Relaxed structures from a DFT study of these cases:
- the etch step (*Si)2(*SiH)GeH + H2O2(g) → (*Si)(*SiH)GeH(OH) + *Si(OH) (H2O2 breaking the Ge-Si back bond) on Si0.5Ge0.5(100)-(2×1), with one H on each dimer atom
- the etch step H2O2(g) → H2O (near the surface, with no covalent bond to it) + O (on its neighbour Si and a further Si), with the surface's Si-Si parted (the first reaction of H2O2 near the Ge-Si back bond of (*Si)2(*SiH)GeH) on Si0.5Ge0.5(100)-(2×1), with one H on each dimer atom

They can include metastable forms and reference structures, such as a clean host or a free molecule. Learned potentials proposed many of the starting structures, and made any amorphous part.

A slab (Ge28H26O2Si28), relaxed in r2SCAN+rVV10 with the first 32 atoms held:
84
Lattice="11.0667 0 0 0 11.0667 0 0 0 25" pbc="T T F"
H 3.598 0.842 6.015
H 9.121 0.841 6.005
H 4.704 1.916 6.021
H 10.257 1.954 6.036
H 0.807 3.582 6.037
H 6.372 3.599 6.016
H 1.93 4.685 6.029
H 7.483 4.721 6.046
H 9.133 6.326 6.044
H 3.584 6.371 6
H 4.724 7.489 6.036
H 10.237 7.505 6.044
H 0.831 9.102 6.049
H 6.342 9.119 6.042
H 1.928 10.234 6.016
H 7.467 10.225 6.018
Ge 2.767 0 6.959
Ge 8.3 0 6.959
Si 0 2.767 6.959
Ge 5.533 2.767 6.959
Ge 2.767 5.533 6.959
Si 8.3 5.533 6.959
Si 0 8.3 6.959
Si 5.533 8.3 6.959
Si 1.383 1.383 8.343
Ge 6.917 1.383 8.343
Si 4.15 4.15 8.343
Ge 9.683 4.15 8.343
Si 1.383 6.917 8.343
Si 6.917 6.917 8.343
Ge 4.15 9.683 8.343
Ge 9.683 9.683 8.343
Si 2.724 2.807 9.675
Si 0.049 5.513 9.703
Ge 5.534 5.534 9.721
Ge 2.756 8.277 9.742
Si 8.258 8.302 9.689
Si 5.549 11.045 9.714
Ge 11.064 0.046 9.759
Ge 8.332 2.742 9.786
Ge 4.118 1.383 10.984
Ge 9.661 6.897 10.988
Si 1.368 4.129 11.134
Si 6.935 4.167 11.061
Si 1.397 9.702 11.053
Si 9.714 1.398 11.226
Ge 4.169 6.922 11.222
Ge 6.901 9.661 11.17
Ge 5.535 2.776 12.36
Si 8.273 5.55 12.367
Ge 11.056 8.322 12.356
Si 2.766 11.058 12.355
Si 0.034 2.766 12.575
Ge 2.735 5.494 12.611
Ge 8.338 11.055 12.629
Si 5.539 8.303 12.654
Si 1.452 1.29 13.816
Ge 9.631 4.235 13.847
Si 4.072 9.773 13.84
Ge 6.835 1.441 13.925
Ge 4.232 4.081 13.942
Si 6.981 6.836 13.871
Ge 1.294 6.989 13.921
Si 9.785 9.611 13.901
Si 4.982 0.478 15.086
Ge 3.245 2.194 15.136
Si 6.062 5.068 15.131
Si 10.54 6.041 15.125
Ge 8.82 7.773 15.103
Ge 2.254 8.881 15.13
Si 0.504 10.596 15.066
Ge 7.777 3.322 15.159
O 5.53 8.268 16.443
H 5.327 0.078 16.491
H 5.716 5.448 16.528
H 10.873 5.652 16.526
H 0.151 11.011 16.456
H 2.83 2.523 16.578
H 8.192 2.966 16.596
H 8.472 8.161 16.558
H 2.631 8.548 16.579
H 5.35 9.21 16.597
H 6.993 7.813 17.536
O 6.045 7.874 17.739

A slab (Ge28H26O2Si28), relaxed in r2SCAN+rVV10 with the first 32 atoms held:
84
Lattice="11.0667 0 0 0 11.0667 0 0 0 25" pbc="T T F"
H 3.598 0.842 6.015
H 9.121 0.841 6.005
H 4.704 1.916 6.021
H 10.257 1.954 6.036
H 0.807 3.582 6.037
H 6.372 3.599 6.016
H 1.93 4.685 6.029
H 7.483 4.721 6.046
H 9.133 6.326 6.044
H 3.584 6.371 6
H 4.724 7.489 6.036
H 10.237 7.505 6.044
H 0.831 9.102 6.049
H 6.342 9.119 6.042
H 1.928 10.234 6.016
H 7.467 10.225 6.018
Ge 2.767 0 6.959
Ge 8.3 0 6.959
Si 0 2.767 6.959
Ge 5.533 2.767 6.959
Ge 2.767 5.533 6.959
Si 8.3 5.533 6.959
Si 0 8.3 6.959
Si 5.533 8.3 6.959
Si 1.383 1.383 8.343
Ge 6.917 1.383 8.343
Si 4.15 4.15 8.343
Ge 9.683 4.15 8.343
Si 1.383 6.917 8.343
Si 6.917 6.917 8.343
Ge 4.15 9.683 8.343
Ge 9.683 9.683 8.343
Si 2.725 2.806 9.675
Si 0.05 5.512 9.703
Ge 5.535 5.533 9.72
Ge 2.754 8.278 9.741
Si 8.258 8.304 9.688
Si 5.55 11.047 9.715
Ge 11.063 0.046 9.76
Ge 8.332 2.74 9.787
Ge 4.12 1.385 10.986
Ge 9.664 6.9 10.986
Si 1.367 4.126 11.134
Si 6.932 4.161 11.06
Si 1.394 9.701 11.054
Si 9.711 1.395 11.23
Ge 4.165 6.92 11.219
Ge 6.91 9.67 11.171
Ge 5.543 2.768 12.368
Si 8.28 5.542 12.355
Ge 11.054 8.323 12.363
Si 2.767 11.057 12.352
Si 0.033 2.761 12.578
Ge 2.733 5.49 12.609
Si 5.541 8.307 12.637
Ge 8.338 11.061 12.647
Si 1.455 1.285 13.819
Ge 9.628 4.232 13.848
Si 6.986 6.835 13.843
Si 4.079 9.771 13.83
Ge 4.231 4.078 13.939
Ge 1.293 6.984 13.92
Si 9.788 9.612 13.915
Ge 6.838 1.442 13.951
Si 4.979 0.466 15.09
Ge 3.249 2.187 15.136
Si 6.068 5.072 15.114
Si 10.539 6.035 15.126
Ge 8.814 7.764 15.104
Ge 2.268 8.873 15.12
Si 0.517 10.589 15.079
Ge 7.784 3.327 15.176
H 5.271 0.034 16.496
H 5.713 5.49 16.503
H 10.87 5.646 16.527
H 0.191 10.994 16.476
O 8.262 11.038 16.477
H 2.83 2.521 16.576
H 8.197 3 16.615
H 8.396 8.114 16.551
H 2.674 8.529 16.562
H 8.473 10.128 16.74
H 6.742 0.488 17.461
O 7.682 0.481 17.704

A slab (Ge28H26O2Si28), relaxed in r2SCAN+rVV10 with the first 32 atoms held:
84
Lattice="11.0667 0 0 0 11.0667 0 0 0 25" pbc="T T F"
H 3.598 0.842 6.015
H 9.121 0.841 6.005
H 4.704 1.916 6.021
H 10.257 1.954 6.036
H 0.807 3.582 6.037
H 6.372 3.599 6.016
H 1.93 4.685 6.029
H 7.483 4.721 6.046
H 9.133 6.326 6.044
H 3.584 6.371 6
H 4.724 7.489 6.036
H 10.237 7.505 6.044
H 0.831 9.102 6.049
H 6.342 9.119 6.042
H 1.928 10.234 6.016
H 7.467 10.225 6.018
Ge 2.767 0 6.959
Ge 8.3 0 6.959
Si 0 2.767 6.959
Ge 5.533 2.767 6.959
Ge 2.767 5.533 6.959
Si 8.3 5.533 6.959
Si 0 8.3 6.959
Si 5.533 8.3 6.959
Si 1.383 1.383 8.343
Ge 6.917 1.383 8.343
Si 4.15 4.15 8.343
Ge 9.683 4.15 8.343
Si 1.383 6.917 8.343
Si 6.917 6.917 8.343
Ge 4.15 9.683 8.343
Ge 9.683 9.683 8.343
Si 2.725 2.806 9.672
Si 0.049 5.514 9.702
Ge 5.536 5.538 9.719
Ge 2.756 8.281 9.741
Si 8.258 8.303 9.692
Si 5.551 11.046 9.718
Ge 11.063 0.042 9.76
Ge 8.331 2.736 9.785
Ge 4.116 1.383 10.985
Ge 9.668 6.902 10.99
Si 1.366 4.127 11.127
Si 6.935 4.165 11.054
Si 1.395 9.701 11.056
Si 9.697 1.377 11.228
Ge 4.182 6.94 11.219
Ge 6.909 9.668 11.179
Ge 5.531 2.785 12.356
Si 8.284 5.538 12.356
Ge 11.049 8.332 12.368
Si 2.765 11.057 12.358
Si 0.023 2.745 12.55
Ge 2.742 5.51 12.58
Si 5.553 8.319 12.67
Ge 8.331 11.043 12.671
Si 1.432 1.287 13.802
Ge 9.639 4.209 13.827
Ge 6.801 1.447 13.936
Ge 4.22 4.106 13.918
Si 7.018 6.835 13.862
Ge 1.31 6.984 13.898
Si 9.782 9.586 13.949
Si 4.077 9.793 13.861
Si 4.918 0.535 15.111
Ge 3.198 2.242 15.1
Ge 7.775 3.325 15.148
Si 6.063 5.077 15.105
Si 10.59 5.984 15.096
Ge 8.88 7.7 15.137
Ge 2.259 8.873 15.124
Si 0.509 10.594 15.08
O 6.918 9.736 15.829
H 2.771 2.593 16.535
H 5.714 5.484 16.501
H 10.947 5.572 16.486
H 6.59 9.115 16.498
H 0.182 11.013 16.475
H 5.16 0.285 16.566
H 8.176 2.97 16.594
H 8.563 7.933 16.622
H 2.661 8.521 16.568
O 7.783 10.576 16.628
H 7.219 0.298 16.729

A slab (Ge28H26O2Si28), relaxed in r2SCAN+rVV10 with the first 32 atoms held:
84
Lattice="11.0667 0 0 0 11.0667 0 0 0 25" pbc="T T F"
H 3.598 0.842 6.015
H 9.121 0.841 6.005
H 4.704 1.916 6.021
H 10.257 1.954 6.036
H 0.807 3.582 6.037
H 6.372 3.599 6.016
H 1.93 4.685 6.029
H 7.483 4.721 6.046
H 9.133 6.326 6.044
H 3.584 6.371 6
H 4.724 7.489 6.036
H 10.237 7.505 6.044
H 0.831 9.102 6.049
H 6.342 9.119 6.042
H 1.928 10.234 6.016
H 7.467 10.225 6.018
Ge 2.767 0 6.959
Ge 8.3 0 6.959
Si 0 2.767 6.959
Ge 5.533 2.767 6.959
Ge 2.767 5.533 6.959
Si 8.3 5.533 6.959
Si 0 8.3 6.959
Si 5.533 8.3 6.959
Si 1.383 1.383 8.343
Ge 6.917 1.383 8.343
Si 4.15 4.15 8.343
Ge 9.683 4.15 8.343
Si 1.383 6.917 8.343
Si 6.917 6.917 8.343
Ge 4.15 9.683 8.343
Ge 9.683 9.683 8.343
Si 2.725 2.806 9.674
Si 0.049 5.513 9.703
Ge 5.534 5.535 9.721
Ge 2.755 8.278 9.742
Si 8.258 8.302 9.688
Si 5.55 11.045 9.715
Ge 11.064 0.046 9.759
Ge 8.332 2.741 9.786
Ge 4.117 1.382 10.983
Ge 9.661 6.897 10.987
Si 1.368 4.128 11.133
Si 6.936 4.166 11.059
Si 1.395 9.702 11.054
Si 9.714 1.397 11.228
Ge 4.169 6.926 11.222
Ge 6.904 9.662 11.172
Ge 5.536 2.775 12.358
Si 8.273 5.548 12.365
Ge 11.05 8.326 12.357
Si 2.769 11.055 12.356
Si 0.034 2.766 12.576
Ge 2.736 5.494 12.607
Ge 8.341 11.052 12.633
Si 5.544 8.303 12.656
Si 1.455 1.291 13.815
Ge 9.633 4.239 13.848
Si 4.084 9.778 13.844
Ge 6.833 1.439 13.924
Ge 4.234 4.083 13.939
Si 6.993 6.839 13.87
Ge 1.282 6.979 13.914
Si 9.776 9.599 13.913
Si 4.983 0.48 15.093
Ge 3.249 2.195 15.132
Si 6.07 5.067 15.124
Si 10.527 6.05 15.133
Ge 8.803 7.779 15.139
Ge 2.246 8.882 15.101
Si 0.497 10.601 15.065
Ge 7.781 3.318 15.155
O 5.561 8.315 16.405
H 5.324 0.126 16.508
H 5.719 5.435 16.524
H 10.884 5.645 16.524
H 0.165 11.003 16.464
H 2.83 2.53 16.573
H 8.191 2.965 16.595
H 4.627 8.113 16.573
H 8.401 8.152 16.568
H 2.636 8.536 16.559
H 5.955 9.778 17.518
O 5.968 8.824 17.698

A slab (Ge28H26O2Si28), relaxed in r2SCAN+rVV10 with the first 32 atoms held:
84
Lattice="11.0667 0 0 0 11.0667 0 0 0 25" pbc="T T F"
H 3.598 0.842 6.015
H 9.121 0.841 6.005
H 4.704 1.916 6.021
H 10.257 1.954 6.036
H 0.807 3.582 6.037
H 6.372 3.599 6.016
H 1.93 4.685 6.029
H 7.483 4.721 6.046
H 9.133 6.326 6.044
H 3.584 6.371 6
H 4.724 7.489 6.036
H 10.237 7.505 6.044
H 0.831 9.102 6.049
H 6.342 9.119 6.042
H 1.928 10.234 6.016
H 7.467 10.225 6.018
Ge 2.767 0 6.959
Ge 8.3 0 6.959
Si 0 2.767 6.959
Ge 5.533 2.767 6.959
Ge 2.767 5.533 6.959
Si 8.3 5.533 6.959
Si 0 8.3 6.959
Si 5.533 8.3 6.959
Si 1.383 1.383 8.343
Ge 6.917 1.383 8.343
Si 4.15 4.15 8.343
Ge 9.683 4.15 8.343
Si 1.383 6.917 8.343
Si 6.917 6.917 8.343
Ge 4.15 9.683 8.343
Ge 9.683 9.683 8.343
Si 2.725 2.806 9.675
Si 0.05 5.513 9.702
Ge 5.534 5.534 9.72
Ge 2.754 8.278 9.741
Si 8.258 8.304 9.689
Si 5.55 11.047 9.714
Ge 11.064 0.045 9.76
Ge 8.333 2.74 9.787
Ge 4.121 1.386 10.985
Ge 9.665 6.9 10.985
Si 1.367 4.127 11.134
Si 6.932 4.161 11.058
Si 1.396 9.702 11.055
Si 9.712 1.394 11.231
Ge 4.164 6.92 11.22
Ge 6.908 9.67 11.171
Ge 5.542 2.77 12.367
Si 8.28 5.541 12.353
Ge 11.051 8.327 12.361
Si 2.772 11.056 12.353
Si 0.033 2.762 12.577
Ge 2.732 5.49 12.611
Si 5.538 8.31 12.64
Ge 8.335 11.064 12.647
Si 1.464 1.292 13.816
Ge 9.626 4.231 13.848
Si 6.985 6.835 13.838
Si 4.087 9.782 13.839
Ge 6.825 1.439 13.95
Ge 4.226 4.073 13.941
Ge 1.288 6.984 13.919
Si 9.777 9.608 13.916
Si 4.996 0.457 15.126
Ge 3.26 2.177 15.145
Si 6.061 5.078 15.109
Si 10.533 6.036 15.126
Ge 8.809 7.765 15.102
Ge 2.276 8.866 15.119
Si 0.527 10.582 15.051
Ge 7.772 3.328 15.168
H 5.336 0.042 16.516
O 8.299 0.013 16.453
H 5.714 5.498 16.499
H 10.866 5.647 16.527
H 0.182 11.002 16.451
H 9.237 0.215 16.597
H 2.819 2.526 16.576
H 8.185 3.014 16.613
H 8.383 8.084 16.553
H 2.661 8.536 16.57
H 7.924 9.581 17.525
O 7.939 10.527 17.743

A slab (Ge28H26O2Si28), relaxed in r2SCAN+rVV10 with the first 32 atoms held:
84
Lattice="11.0667 0 0 0 11.0667 0 0 0 25" pbc="T T F"
H 3.598 0.842 6.015
H 9.121 0.841 6.005
H 4.704 1.916 6.021
H 10.257 1.954 6.036
H 0.807 3.582 6.037
H 6.372 3.599 6.016
H 1.93 4.685 6.029
H 7.483 4.721 6.046
H 9.133 6.326 6.044
H 3.584 6.371 6
H 4.724 7.489 6.036
H 10.237 7.505 6.044
H 0.831 9.102 6.049
H 6.342 9.119 6.042
H 1.928 10.234 6.016
H 7.467 10.225 6.018
Ge 2.767 0 6.959
Ge 8.3 0 6.959
Si 0 2.767 6.959
Ge 5.533 2.767 6.959
Ge 2.767 5.533 6.959
Si 8.3 5.533 6.959
Si 0 8.3 6.959
Si 5.533 8.3 6.959
Si 1.383 1.383 8.343
Ge 6.917 1.383 8.343
Si 4.15 4.15 8.343
Ge 9.683 4.15 8.343
Si 1.383 6.917 8.343
Si 6.917 6.917 8.343
Ge 4.15 9.683 8.343
Ge 9.683 9.683 8.343
Si 2.725 2.806 9.675
Si 0.05 5.513 9.702
Ge 5.534 5.533 9.72
Ge 2.754 8.278 9.741
Si 8.258 8.305 9.688
Si 5.55 11.047 9.715
Ge 11.064 0.045 9.76
Ge 8.333 2.739 9.787
Ge 4.12 1.386 10.986
Ge 9.665 6.901 10.985
Si 1.367 4.127 11.133
Si 6.931 4.161 11.057
Si 1.396 9.702 11.055
Si 9.712 1.394 11.231
Ge 4.164 6.92 11.22
Ge 6.908 9.67 11.171
Ge 5.543 2.77 12.367
Si 8.281 5.541 12.35
Ge 11.05 8.329 12.363
Si 2.771 11.056 12.354
Si 0.034 2.762 12.576
Ge 2.732 5.489 12.611
Si 5.537 8.31 12.639
Ge 8.335 11.063 12.648
Si 1.463 1.291 13.817
Ge 9.626 4.231 13.845
Si 6.984 6.833 13.834
Si 4.087 9.782 13.839
Ge 4.226 4.073 13.941
Ge 1.288 6.984 13.918
Si 9.777 9.61 13.92
Ge 6.825 1.438 13.951
Si 4.996 0.456 15.128
Ge 3.26 2.176 15.146
Si 6.062 5.078 15.108
Si 10.533 6.035 15.123
Ge 8.808 7.761 15.098
Ge 2.276 8.865 15.119
Si 0.526 10.582 15.057
Ge 7.773 3.329 15.166
H 5.337 0.039 16.516
O 8.29 0.057 16.485
H 5.717 5.501 16.498
H 10.865 5.647 16.525
H 0.191 10.999 16.46
H 2.82 2.527 16.576
H 8.187 3.021 16.612
H 8.38 8.072 16.55
H 2.662 8.531 16.569
H 9.219 0.275 16.655
H 7.948 9.551 17.461
O 7.926 10.484 17.733

A slab (Ge28H26O2Si28), relaxed in r2SCAN+rVV10 with the first 32 atoms held:
84
Lattice="11.0667 0 0 0 11.0667 0 0 0 25" pbc="T T F"
H 3.598 0.842 6.015
H 9.121 0.841 6.005
H 4.704 1.916 6.021
H 10.257 1.954 6.036
H 0.807 3.582 6.037
H 6.372 3.599 6.016
H 1.93 4.685 6.029
H 7.483 4.721 6.046
H 9.133 6.326 6.044
H 3.584 6.371 6
H 4.724 7.489 6.036
H 10.237 7.505 6.044
H 0.831 9.102 6.049
H 6.342 9.119 6.042
H 1.928 10.234 6.016
H 7.467 10.225 6.018
Ge 2.767 0 6.959
Ge 8.3 0 6.959
Si 0 2.767 6.959
Ge 5.533 2.767 6.959
Ge 2.767 5.533 6.959
Si 8.3 5.533 6.959
Si 0 8.3 6.959
Si 5.533 8.3 6.959
Si 1.383 1.383 8.343
Ge 6.917 1.383 8.343
Si 4.15 4.15 8.343
Ge 9.683 4.15 8.343
Si 1.383 6.917 8.343
Si 6.917 6.917 8.343
Ge 4.15 9.683 8.343
Ge 9.683 9.683 8.343
Si 2.725 2.807 9.668
Si 0.045 5.52 9.708
Ge 5.557 5.515 9.706
Ge 2.708 8.301 9.713
Si 8.266 8.303 9.69
Si 5.569 11.04 9.712
Ge 11.055 0.048 9.77
Ge 8.334 2.743 9.824
Ge 4.142 1.391 10.958
Ge 9.675 6.92 11.009
Si 1.352 4.116 11.124
Si 6.969 4.213 11.116
Ge 4.108 6.894 11.095
Si 1.375 9.706 11.079
Ge 6.915 9.648 11.179
Si 9.702 1.356 11.282
Si 2.774 0.021 12.324
Ge 5.58 2.754 12.35
Ge 0.002 8.301 12.426
Ge 2.781 5.457 12.547
Si 8.279 5.659 12.454
Si 5.413 8.282 12.486
Si 0.014 2.779 12.587
Ge 8.359 10.967 12.743
Si 1.5 1.342 13.788
Si 6.749 6.905 13.824
Si 4.104 9.796 13.762
Ge 4.246 4.043 13.906
Ge 9.634 4.283 13.885
Ge 1.419 6.958 13.887
Ge 6.863 1.437 13.952
Si 9.885 9.556 14.081
O 7.236 8.151 14.789
Si 0.635 10.652 15.046
Si 5.014 0.445 15.082
Ge 3.289 2.177 15.127
Si 6.021 5.066 15.11
Ge 2.35 8.89 15.085
Ge 7.77 3.353 15.18
Si 10.871 5.837 15.22
H 7.453 7.97 15.739
Ge 9.901 7.918 15.929
H 0.404 5.194 16.428
H 5.632 5.469 16.494
H 2.772 8.547 16.524
H 0.334 11.052 16.454
H 5.333 11.061 16.469
H 2.855 2.532 16.557
H 8.165 3.015 16.627
O 8.408 7.658 16.975
H 10.884 8.478 16.987
H 8.419 8.239 17.742

A slab (Ge28H26O2Si28), relaxed in r2SCAN+rVV10 with the first 32 atoms held:
84
Lattice="11.0667 0 0 0 11.0667 0 0 0 25" pbc="T T F"
H 3.598 0.842 6.015
H 9.121 0.841 6.005
H 4.704 1.916 6.021
H 10.257 1.954 6.036
H 0.807 3.582 6.037
H 6.372 3.599 6.016
H 1.93 4.685 6.029
H 7.483 4.721 6.046
H 9.133 6.326 6.044
H 3.584 6.371 6
H 4.724 7.489 6.036
H 10.237 7.505 6.044
H 0.831 9.102 6.049
H 6.342 9.119 6.042
H 1.928 10.234 6.016
H 7.467 10.225 6.018
Ge 2.767 0 6.959
Ge 8.3 0 6.959
Si 0 2.767 6.959
Ge 5.533 2.767 6.959
Ge 2.767 5.533 6.959
Si 8.3 5.533 6.959
Si 0 8.3 6.959
Si 5.533 8.3 6.959
Si 1.383 1.383 8.343
Ge 6.917 1.383 8.343
Si 4.15 4.15 8.343
Ge 9.683 4.15 8.343
Si 1.383 6.917 8.343
Si 6.917 6.917 8.343
Ge 4.15 9.683 8.343
Ge 9.683 9.683 8.343
Si 2.726 2.808 9.668
Si 0.046 5.521 9.708
Ge 5.556 5.516 9.706
Ge 2.707 8.301 9.714
Si 8.266 8.303 9.69
Si 5.57 11.041 9.712
Ge 11.055 0.047 9.771
Ge 8.334 2.742 9.824
Ge 4.142 1.391 10.958
Ge 9.677 6.921 11.008
Si 1.353 4.117 11.124
Si 6.969 4.212 11.114
Ge 4.106 6.895 11.096
Si 1.375 9.706 11.08
Ge 6.915 9.648 11.178
Si 9.702 1.354 11.282
Si 2.775 0.022 12.324
Ge 5.58 2.755 12.351
Si 8.281 5.657 12.448
Ge 0.002 8.302 12.429
Si 5.413 8.283 12.485
Si 0.016 2.779 12.585
Ge 2.778 5.459 12.551
Ge 8.359 10.967 12.745
Si 1.503 1.345 13.786
Si 6.755 6.907 13.816
Si 4.106 9.796 13.762
Ge 4.245 4.044 13.907
Ge 9.635 4.281 13.879
Ge 1.414 6.959 13.895
Ge 6.859 1.434 13.952
Si 9.891 9.562 14.085
O 7.245 8.152 14.778
Si 0.64 10.659 15.049
Si 5.013 0.443 15.087
Ge 3.291 2.177 15.128
Si 6.026 5.067 15.101
Ge 2.351 8.894 15.087
Ge 7.772 3.35 15.174
Si 10.857 5.838 15.222
H 7.45 7.973 15.73
Ge 9.914 7.94 15.933
H 0.394 5.189 16.426
H 5.648 5.474 16.489
H 2.776 8.552 16.525
H 0.339 11.062 16.456
H 5.333 11.06 16.473
H 2.854 2.534 16.557
H 8.166 3.023 16.625
H 10.96 8.458 16.949
O 8.412 7.875 16.991
H 8.451 7.154 17.625
